Relaxed point defects in OsCl5 (P-1)

Each is one defect in a periodic cell, named by the atoms that it adds and removes. Nearby atoms may have rearranged, and its site needn't be the most stable one. Unless it was free, the lattice is the bulk crystal's, which may come from another functional.

One Os vacancy (Cl60Os11, net moment 4 μB), relaxed in r2SCAN+rVV10:
71
Lattice="0.0601 -8.4666 8.219 -12.007 -0.0902 -0.0158 -21.1417 -9.313 -8.3081" pbc="T T T"
Cl -23.696 -8.097 -7.035
Cl -18.405 -8.287 -6.648
Cl -20.066 -8.898 -5.74
Cl -26.513 -8.725 -5.536
Cl -27.584 -12.084 -4.762
Cl -21.617 -11.924 -4.779
Cl -24.632 -6.059 -4.732
Cl -19.068 -5.711 -4.689
Cl -23.591 -9.306 -3.641
Cl -17.549 -9.314 -3.598
Cl -18.692 -12.566 -2.972
Cl -24.674 -12.577 -2.849
Cl -21.688 -6.675 -2.808
Cl -15.661 -6.656 -2.84
Cl -23.721 -15.583 -2.161
Cl -20.752 -9.707 -2.173
Cl -17.764 -3.767 -2.18
Cl -14.722 -9.685 -2.134
Cl -11.721 -3.778 -2.123
Os -25.602 -14.344 -1.846
Os -19.605 -14.306 -1.814
Os -22.613 -8.45 -1.823
Os -16.582 -8.419 -1.809
Os -13.558 -2.479 -1.802
Os -7.574 -2.372 -1.727
Cl -27.483 -13.172 -1.351
Cl -21.433 -13.022 -1.314
Cl -18.44 -7.212 -1.311
Cl -12.466 -7.168 -1.282
Cl -20.576 -16.006 -0.654
Cl -26.474 -16.155 -0.451
Cl -23.49 -10.253 -0.438
Cl -17.482 -10.209 -0.425
Cl -14.466 -4.27 -0.408
Cl -8.432 -4.245 -0.406
Cl -18.531 -13.57 0.054
Cl -24.674 -13.602 0.295
Cl -15.61 -7.697 0.313
Cl -9.632 -7.637 0.313
Cl -12.577 -1.776 0.322
Cl -6.544 -1.763 0.398
Cl -20.661 -10.713 1.172
Cl -14.671 -10.714 1.185
Cl -11.645 -4.791 1.192
Cl -5.569 -4.789 1.159
Os -25.534 -15.416 1.68
Os -16.513 -9.495 1.704
Os -10.515 -9.431 1.706
Os -13.477 -3.565 1.716
Os -7.425 -3.619 1.732
Cl -15.428 -14.112 2.016
Cl -18.357 -8.208 2.034
Cl -12.378 -8.173 2.036
Cl -9.292 -2.398 2.102
Cl -3.314 -2.188 2.064
Cl -20.649 -14.054 2.41
Cl -17.475 -11.237 2.712
Cl -11.442 -11.199 2.716
Cl -8.351 -5.399 2.708
Cl -14.434 -5.31 2.732
Cl -15.517 -8.629 3.504
Cl -9.542 -8.54 3.504
Cl -14.5 -11.811 4.621
Cl -11.467 -5.818 4.568
Cl -8.606 -11.575 4.704
Cl -5.415 -5.917 4.654
Cl -12.536 -9.208 5.4
Cl -6.558 -9.084 5.494
Cl -8.648 -6.393 6.021
Cl -3.329 -9.634 6.96
Cl -9.324 -9.624 7.118
